Relaxed surfaces of LaSnO (P4/nmm)

Miller indices refer to the conventional cell with roughly a = 4.1 Å, c = 8.4 Å. A slab's termination, or an adsorbate's site, needn't be the most stable one. Unless it was free, the lattice is the bulk crystal's, which may come from another functional.

A (102) slab (6 La, 6 O and 6 Sn atoms), relaxed in RPBE with the first 6 atoms held:
18
Lattice="4.1571 0 0 0 11.885 0 0 0 23.0664" pbc="T T F"
O 3.118 8.25 10.791
Sn 1.039 2.735 11.209
La 3.118 5.939 11.437
La 1.039 9.106 11.629
Sn 3.118 0.426 11.857
O 1.039 6.796 12.276
O 3.118 11.071 7.918
La 3.118 8.834 8.522
Sn 1.039 5.224 8.626
La 1.039 0.074 8.672
Sn 3.118 3.101 8.698
O 1.039 9.61 9.231
O 3.118 5.436 13.836
Sn 1.039 0.06 14.368
La 3.118 3.087 14.394
Sn 3.118 9.821 14.44
La 1.039 6.212 14.544
O 1.039 3.975 15.149

A (102) slab (6 La, 6 O and 6 Sn atoms), relaxed in RPBE with the first 10 atoms held:
18
Lattice="4.1571 0 0 0 11.885 0 0 0 23.0664" pbc="T T F"
O 3.118 11.071 6.668
La 3.118 8.834 7.272
La 1.039 0.074 7.422
Sn 3.118 3.101 7.448
Sn 1.039 5.224 7.376
O 1.039 9.61 7.981
O 3.118 8.25 9.541
Sn 1.039 2.735 9.959
La 3.118 5.939 10.187
La 1.039 9.106 10.379
Sn 3.118 0.167 10.896
O 1.039 6.817 11.11
O 3.118 5.412 12.595
La 3.118 3.07 13.163
Sn 3.118 9.773 13.244
Sn 1.039 0.013 13.342
La 1.039 6.192 13.318
O 1.039 3.941 13.91

A (102) slab with N added as an adsorbate (12 La, 1 N, 12 O and 12 Sn atoms), relaxed in RPBE with the first 20 atoms held:
37
Lattice="8.3142 0 0 0 11.885 0 0 0 23.0664" pbc="T T F"
O 3.118 11.071 6.668
O 7.275 11.071 6.668
La 3.118 8.834 7.272
La 7.275 8.834 7.272
La 1.039 0.074 7.422
La 5.196 0.074 7.422
Sn 3.118 3.101 7.448
Sn 7.275 3.101 7.448
Sn 1.039 5.224 7.376
Sn 5.196 5.224 7.376
O 1.039 9.61 7.981
O 5.196 9.61 7.981
O 3.118 8.25 9.541
O 7.275 8.25 9.541
Sn 1.039 2.735 9.959
Sn 5.196 2.735 9.959
La 3.118 5.939 10.187
La 7.275 5.939 10.187
La 1.039 9.106 10.379
La 5.196 9.106 10.379
Sn 3.118 0.186 10.696
Sn 7.275 0.256 10.679
O 1.021 6.863 11.071
O 5.215 6.863 11.07
O 7.275 5.2 12.411
O 3.118 5.433 12.578
Sn 1.044 0.116 12.967
Sn 5.192 0.116 12.967
Sn 3.118 9.858 13.129
La 7.275 3.059 13.264
La 3.118 3.242 13.263
La 0.878 6.267 13.359
La 5.357 6.267 13.359
N 7.275 7.722 13.864
O 1.001 3.966 14.011
O 5.234 3.965 14.011
Sn 7.275 9.72 14.206

A (102) slab with N added as an adsorbate (12 La, 1 N, 12 O and 12 Sn atoms), relaxed in RPBE with the first 20 atoms held:
37
Lattice="8.3142 0 0 0 11.885 0 0 0 23.0664" pbc="T T F"
O 3.118 11.071 6.668
O 7.275 11.071 6.668
La 3.118 8.834 7.272
La 7.275 8.834 7.272
La 1.039 0.074 7.422
La 5.196 0.074 7.422
Sn 3.118 3.101 7.448
Sn 7.275 3.101 7.448
Sn 1.039 5.224 7.376
Sn 5.196 5.224 7.376
O 1.039 9.61 7.981
O 5.196 9.61 7.981
O 3.118 8.25 9.541
O 7.275 8.25 9.541
Sn 1.039 2.735 9.959
Sn 5.196 2.735 9.959
La 3.118 5.939 10.187
La 7.275 5.939 10.187
La 1.039 9.106 10.379
La 5.196 9.106 10.379
Sn 3.266 0.24 10.721
Sn 7.122 0.246 10.706
O 5.196 6.682 10.91
O 1.039 6.907 11.148
Sn 1.029 0.206 12.646
O 3.097 5.509 12.602
O 7.296 5.508 12.602
N 5.205 8.761 12.863
Sn 5.204 0.366 13.248
La 3.165 3.21 13.238
La 7.226 3.211 13.238
La 5.196 6.429 13.246
La 1.039 6.257 13.377
Sn 3.428 9.872 13.514
Sn 6.979 9.867 13.528
O 5.197 4.016 13.972
O 1.042 4.055 14.002
